Relaxed structures from a DFT study of NH2 adsorbed on Mo(110) precovered with 8.9 Cl per nm²

They can include metastable forms and reference structures, such as a clean host or a free molecule. Learned potentials proposed many of the starting structures, and made any amorphous part.

A slab (Cl10H2Mo64N), relaxed in rev-vdW-DF2 with the first 32 atoms held:
77
Lattice="10.9074 0 0 -3.6358 10.2836 0 0 0 22.5" pbc="T T F"
Mo 0 0 6
Mo 2.727 0 6
Mo 5.454 0 6
Mo 8.181 0 6
Mo -0.909 2.571 6
Mo 1.818 2.571 6
Mo 4.545 2.571 6
Mo 7.272 2.571 6
Mo -1.818 5.142 6
Mo 0.909 5.142 6
Mo 3.636 5.142 6
Mo 6.363 5.142 6
Mo -2.727 7.713 6
Mo 0 7.713 6
Mo 2.727 7.713 6
Mo 5.454 7.713 6
Mo 0.909 1.285 8.226
Mo 3.636 1.285 8.226
Mo 6.363 1.285 8.226
Mo 9.089 1.285 8.226
Mo 0 3.856 8.226
Mo 2.727 3.856 8.226
Mo 5.454 3.856 8.226
Mo 8.181 3.856 8.226
Mo -0.909 6.427 8.226
Mo 1.818 6.427 8.226
Mo 4.545 6.427 8.226
Mo 7.272 6.427 8.226
Mo -1.818 8.998 8.226
Mo 0.909 8.998 8.226
Mo 3.636 8.998 8.226
Mo 6.363 8.998 8.226
Mo 5.453 0.002 10.357
Mo 7.277 2.565 10.444
Mo -1.812 5.13 10.355
Mo 0.914 5.151 10.436
Mo 0.025 7.691 10.42
Mo 8.192 0.023 10.46
Mo 10.891 0.013 10.533
Mo 1.826 2.573 10.508
Mo 4.51 2.584 10.51
Mo 9.997 2.564 10.473
Mo 3.622 5.162 10.526
Mo 6.343 5.152 10.485
Mo 2.732 7.706 10.454
Mo 5.424 7.736 10.458
Mo 8.163 7.715 10.483
Mo -0.919 10.276 10.466
Mo 0.985 9.191 12.527
Mo 6.202 1.207 12.569
Mo 0.021 3.823 12.618
Mo 5.505 3.886 12.63
Mo 8.245 4.056 12.564
Mo -1.062 6.251 12.562
Mo 7.121 6.568 12.637
Mo -1.71 8.935 12.577
Mo 3.695 9.031 12.586
Mo 0.892 1.192 12.684
Mo 1.693 6.435 12.694
Mo 4.551 6.409 12.737
Mo 3.564 1.348 12.771
Mo 8.945 1.377 12.783
Mo 2.647 3.83 12.76
Mo 6.415 8.975 12.758
Cl -0.121 7.783 14.292
N 3.068 2.561 14.425
Cl 7.288 2.581 14.362
Cl 3.167 7.454 14.538
Cl 4.975 0.294 14.633
Cl -0.377 2.278 14.6
Cl 8.392 5.672 14.581
Cl -2.803 9.674 14.626
Cl 5.012 9.902 14.612
Cl 1.364 4.904 14.674
Cl 5.098 5.002 14.821
H 2.267 2.359 15.03
H 3.85 2.829 15.034

A slab (Cl10H2Mo64N), relaxed in rev-vdW-DF2 with the first 32 atoms held:
77
Lattice="10.9074 0 0 -3.6358 10.2836 0 0 0 22.5" pbc="T T F"
Mo 0 0 6
Mo 2.727 0 6
Mo 5.454 0 6
Mo 8.181 0 6
Mo -0.909 2.571 6
Mo 1.818 2.571 6
Mo 4.545 2.571 6
Mo 7.272 2.571 6
Mo -1.818 5.142 6
Mo 0.909 5.142 6
Mo 3.636 5.142 6
Mo 6.363 5.142 6
Mo -2.727 7.713 6
Mo 0 7.713 6
Mo 2.727 7.713 6
Mo 5.454 7.713 6
Mo 0.909 1.285 8.226
Mo 3.636 1.285 8.226
Mo 6.363 1.285 8.226
Mo 9.089 1.285 8.226
Mo 0 3.856 8.226
Mo 2.727 3.856 8.226
Mo 5.454 3.856 8.226
Mo 8.181 3.856 8.226
Mo -0.909 6.427 8.226
Mo 1.818 6.427 8.226
Mo 4.545 6.427 8.226
Mo 7.272 6.427 8.226
Mo -1.818 8.998 8.226
Mo 0.909 8.998 8.226
Mo 3.636 8.998 8.226
Mo 6.363 8.998 8.226
Mo 8.154 0.029 10.44
Mo 4.537 2.567 10.433
Mo 7.279 2.575 10.433
Mo 3.662 5.114 10.44
Mo -1.815 5.163 10.436
Mo 0.005 7.739 10.438
Mo 8.175 7.687 10.438
Mo -0.912 10.263 10.436
Mo 5.434 0.007 10.498
Mo 10.889 0.004 10.457
Mo 1.832 2.583 10.466
Mo 9.984 2.559 10.466
Mo 0.927 5.138 10.457
Mo 6.383 5.135 10.498
Mo 2.727 7.734 10.5
Mo 5.453 7.692 10.5
Mo 1.905 6.364 12.515
Mo 6.276 9.061 12.515
Mo 0.867 1.254 12.576
Mo 3.536 1.319 12.639
Mo 6.431 1.314 12.577
Mo 5.385 3.828 12.577
Mo 8.28 3.823 12.639
Mo 0.042 3.888 12.576
Mo -0.861 6.465 12.606
Mo -1.866 8.96 12.607
Mo 4.519 6.444 12.716
Mo 3.661 8.983 12.715
Mo 9.118 1.305 12.767
Mo 2.698 3.837 12.767
Mo 7.39 6.452 12.81
Mo 0.79 8.973 12.81
N 4.09 7.714 14.374
Cl 5.795 5.394 14.546
Cl 2.385 10.033 14.546
Cl 7.722 2.363 14.615
Cl 4.093 2.779 14.615
Cl 8.882 5.417 14.57
Cl 0.808 7.158 14.581
Cl 7.375 8.268 14.58
Cl -0.701 10.008 14.57
Cl -0.269 1.124 14.772
Cl 1.177 4.017 14.772
H 3.288 7.518 14.981
H 4.891 7.909 14.983

A slab (Cl10H2Mo64N), relaxed in rev-vdW-DF2 with the first 32 atoms held:
77
Lattice="10.9074 0 0 -3.6358 10.2836 0 0 0 22.5" pbc="T T F"
Mo 0 0 6
Mo 2.727 0 6
Mo 5.454 0 6
Mo 8.181 0 6
Mo -0.909 2.571 6
Mo 1.818 2.571 6
Mo 4.545 2.571 6
Mo 7.272 2.571 6
Mo -1.818 5.142 6
Mo 0.909 5.142 6
Mo 3.636 5.142 6
Mo 6.363 5.142 6
Mo -2.727 7.713 6
Mo 0 7.713 6
Mo 2.727 7.713 6
Mo 5.454 7.713 6
Mo 0.909 1.285 8.226
Mo 3.636 1.285 8.226
Mo 6.363 1.285 8.226
Mo 9.089 1.285 8.226
Mo 0 3.856 8.226
Mo 2.727 3.856 8.226
Mo 5.454 3.856 8.226
Mo 8.181 3.856 8.226
Mo -0.909 6.427 8.226
Mo 1.818 6.427 8.226
Mo 4.545 6.427 8.226
Mo 7.272 6.427 8.226
Mo -1.818 8.998 8.226
Mo 0.909 8.998 8.226
Mo 3.636 8.998 8.226
Mo 6.363 8.998 8.226
Mo 2.713 0.003 10.336
Mo 6.369 5.133 10.348
Mo 4.545 2.558 10.416
Mo 3.65 5.12 10.434
Mo -2.727 7.709 10.401
Mo 5.446 0.005 10.516
Mo 8.172 0.006 10.514
Mo -0.909 2.572 10.529
Mo 1.825 2.577 10.476
Mo 7.268 2.563 10.453
Mo 0.917 5.135 10.489
Mo -1.799 5.163 10.452
Mo 0.01 7.73 10.49
Mo 5.439 7.704 10.492
Mo 7.254 10.271 10.478
Mo 2.719 7.725 10.559
Mo 3.527 1.054 12.524
Mo 5.533 3.987 12.498
Mo 7.141 6.305 12.524
Mo -1.609 9.097 12.519
Mo 1.904 6.341 12.617
Mo -0.991 6.434 12.612
Mo 6.481 9.036 12.611
Mo 0.837 1.325 12.705
Mo 6.269 1.312 12.704
Mo 9.053 1.289 12.674
Mo 2.764 3.777 12.663
Mo 8.235 3.843 12.669
Mo 0.02 3.888 12.662
Mo 3.679 8.976 12.733
Mo 4.506 6.456 12.788
Mo 0.985 8.844 13.032
Cl 4.486 2.587 14.29
Cl 8.121 7.731 14.295
N 4.267 7.784 14.411
Cl 10.314 0.308 14.621
Cl 7.829 2.32 14.625
Cl 1.34 3.021 14.614
Cl -1.25 4.866 14.601
Cl 5.935 5.363 14.605
Cl -0.619 10.002 14.65
Cl 2.523 10.029 14.687
Cl 1.157 7.092 14.85
H 5.111 7.969 14.963
H 3.496 7.62 15.07

A slab (Cl10H2Mo64N), relaxed in rev-vdW-DF2 with the first 32 atoms held:
77
Lattice="10.9074 0 0 -3.6358 10.2836 0 0 0 22.5" pbc="T T F"
Mo 0 0 6
Mo 2.727 0 6
Mo 5.454 0 6
Mo 8.181 0 6
Mo -0.909 2.571 6
Mo 1.818 2.571 6
Mo 4.545 2.571 6
Mo 7.272 2.571 6
Mo -1.818 5.142 6
Mo 0.909 5.142 6
Mo 3.636 5.142 6
Mo 6.363 5.142 6
Mo -2.727 7.713 6
Mo 0 7.713 6
Mo 2.727 7.713 6
Mo 5.454 7.713 6
Mo 0.909 1.285 8.226
Mo 3.636 1.285 8.226
Mo 6.363 1.285 8.226
Mo 9.089 1.285 8.226
Mo 0 3.856 8.226
Mo 2.727 3.856 8.226
Mo 5.454 3.856 8.226
Mo 8.181 3.856 8.226
Mo -0.909 6.427 8.226
Mo 1.818 6.427 8.226
Mo 4.545 6.427 8.226
Mo 7.272 6.427 8.226
Mo -1.818 8.998 8.226
Mo 0.909 8.998 8.226
Mo 3.636 8.998 8.226
Mo 6.363 8.998 8.226
Mo 7.294 2.55 10.447
Mo 9.993 2.572 10.447
Mo 0.911 5.143 10.443
Mo 6.354 5.137 10.411
Mo 8.182 7.697 10.398
Mo -0.921 10.27 10.447
Mo 5.439 0.012 10.462
Mo 8.168 0.02 10.49
Mo 10.886 0.019 10.486
Mo 4.547 2.549 10.451
Mo 1.818 2.557 10.475
Mo -1.804 5.168 10.463
Mo 3.628 5.157 10.451
Mo 0.001 7.702 10.494
Mo 2.726 7.732 10.48
Mo 5.448 7.708 10.488
Mo 8.163 3.818 12.512
Mo 5.441 3.936 12.501
Mo 6.404 8.959 12.54
Mo 0.893 1.313 12.597
Mo 0.043 3.878 12.639
Mo 4.569 6.404 12.635
Mo -1.863 8.97 12.64
Mo 3.659 1.283 12.715
Mo 2.776 3.833 12.692
Mo -0.957 6.44 12.651
Mo 1.842 6.376 12.658
Mo 7.267 6.422 12.68
Mo 0.919 8.981 12.682
Mo 3.543 9.089 12.686
Mo 6.338 1.312 12.759
Mo 9.068 1.315 12.848
N 4.968 1.431 14.361
Cl 2.101 0.351 14.481
Cl 5.902 5.384 14.548
Cl 0.331 5.554 14.532
Cl 3.32 7.248 14.524
Cl -0.198 2.308 14.582
Cl 7.695 2.486 14.603
Cl -2.296 7.352 14.584
Cl 5.347 9.726 14.609
H 4.853 2.287 14.917
H 4.975 0.62 15
Cl 2.947 3.762 15.063
Cl 0.796 8.79 15.086

A slab (Cl10H2Mo64N), relaxed in rev-vdW-DF2 with the first 32 atoms held:
77
Lattice="10.9074 0 0 -3.6358 10.2836 0 0 0 22.5" pbc="T T F"
Mo 0 0 6
Mo 2.727 0 6
Mo 5.454 0 6
Mo 8.181 0 6
Mo -0.909 2.571 6
Mo 1.818 2.571 6
Mo 4.545 2.571 6
Mo 7.272 2.571 6
Mo -1.818 5.142 6
Mo 0.909 5.142 6
Mo 3.636 5.142 6
Mo 6.363 5.142 6
Mo -2.727 7.713 6
Mo 0 7.713 6
Mo 2.727 7.713 6
Mo 5.454 7.713 6
Mo 0.909 1.285 8.226
Mo 3.636 1.285 8.226
Mo 6.363 1.285 8.226
Mo 9.089 1.285 8.226
Mo 0 3.856 8.226
Mo 2.727 3.856 8.226
Mo 5.454 3.856 8.226
Mo 8.181 3.856 8.226
Mo -0.909 6.427 8.226
Mo 1.818 6.427 8.226
Mo 4.545 6.427 8.226
Mo 7.272 6.427 8.226
Mo -1.818 8.998 8.226
Mo 0.909 8.998 8.226
Mo 3.636 8.998 8.226
Mo 6.363 8.998 8.226
Mo 6.362 5.141 10.349
Mo 4.561 2.544 10.407
Mo 3.61 5.128 10.438
Mo -2.712 7.715 10.431
Mo 5.441 7.712 10.443
Mo -0.894 10.274 10.356
Mo 5.472 0.008 10.464
Mo 8.18 0.016 10.537
Mo 10.893 0.007 10.485
Mo 1.808 2.57 10.467
Mo 7.279 2.573 10.499
Mo 9.953 2.611 10.487
Mo -1.819 5.15 10.509
Mo 0.885 5.162 10.535
Mo -0.002 7.702 10.478
Mo 2.72 7.728 10.49
Mo 5.494 4.024 12.517
Mo 7.143 6.355 12.521
Mo 3.512 1.127 12.557
Mo 0.793 1.433 12.617
Mo 2.84 3.805 12.567
Mo 4.494 6.478 12.598
Mo 0.923 8.97 12.646
Mo -1.723 9.191 12.565
Mo 6.26 1.338 12.73
Mo 0.056 3.826 12.722
Mo 1.805 6.356 12.695
Mo 3.621 8.924 12.671
Mo 6.42 9.006 12.657
Mo 9.124 1.215 12.774
Mo 8.168 3.883 12.814
Mo -1.034 6.551 12.793
Cl 4.506 2.59 14.323
Cl 8.131 7.771 14.364
N 6.042 10.16 14.394
Cl 2.006 0.563 14.606
Cl 1.835 4.568 14.629
Cl -1.213 4.747 14.642
Cl 6.581 4.989 14.572
Cl 0.536 7.426 14.616
Cl 2.355 9.946 14.614
Cl 7.867 2.15 14.673
Cl 4.209 7.412 14.825
H 10.483 0.109 14.982
H 5.272 9.903 15.021

A slab (Cl10Mo64), relaxed in rev-vdW-DF2 with the first 32 atoms held:
74
Lattice="10.9074 0 0 -3.6358 10.2836 0 0 0 22.5" pbc="T T F"
Mo 0 0 6
Mo 2.727 0 6
Mo 5.454 0 6
Mo 8.181 0 6
Mo -0.909 2.571 6
Mo 1.818 2.571 6
Mo 4.545 2.571 6
Mo 7.272 2.571 6
Mo -1.818 5.142 6
Mo 0.909 5.142 6
Mo 3.636 5.142 6
Mo 6.363 5.142 6
Mo -2.727 7.713 6
Mo 0 7.713 6
Mo 2.727 7.713 6
Mo 5.454 7.713 6
Mo 0.909 1.285 8.226
Mo 3.636 1.285 8.226
Mo 6.363 1.285 8.226
Mo 9.089 1.285 8.226
Mo 0 3.856 8.226
Mo 2.727 3.856 8.226
Mo 5.454 3.856 8.226
Mo 8.181 3.856 8.226
Mo -0.909 6.427 8.226
Mo 1.818 6.427 8.226
Mo 4.545 6.427 8.226
Mo 7.272 6.427 8.226
Mo -1.818 8.998 8.226
Mo 0.909 8.998 8.226
Mo 3.636 8.998 8.226
Mo 6.363 8.998 8.226
Mo 4.557 2.562 10.446
Mo 7.287 2.573 10.427
Mo 6.364 5.141 10.437
Mo 0.893 5.153 10.416
Mo -2.714 7.704 10.397
Mo -0.908 10.282 10.438
Mo 1.821 10.268 10.428
Mo 8.166 0.01 10.518
Mo 10.888 0.025 10.503
Mo 1.819 2.56 10.491
Mo 9.998 2.565 10.477
Mo 3.645 5.146 10.491
Mo -1.8 5.163 10.466
Mo -0.015 7.689 10.467
Mo 2.732 7.715 10.478
Mo 5.424 7.723 10.503
Mo 8.142 3.811 12.499
Mo 0.938 9.05 12.498
Mo 0.933 1.268 12.62
Mo 6.371 1.287 12.627
Mo 2.676 3.896 12.565
Mo 4.568 6.414 12.621
Mo 7.289 6.471 12.644
Mo -1.854 8.967 12.647
Mo 6.41 8.966 12.551
Mo 3.675 1.328 12.661
Mo 5.427 3.81 12.658
Mo 0.042 3.877 12.671
Mo -0.914 6.429 12.659
Mo 1.813 6.379 12.673
Mo 9.043 1.313 12.874
Mo 3.597 9.04 12.87
Cl 2.236 0.26 14.542
Cl 5.952 5.517 14.54
Cl -0.188 2.268 14.598
Cl 7.554 2.489 14.597
Cl 3.802 3.093 14.608
Cl 0.349 5.539 14.62
Cl 3.251 7.14 14.597
Cl -2.22 7.352 14.605
Cl 1.989 10.047 14.594
Cl 5.376 9.695 14.659
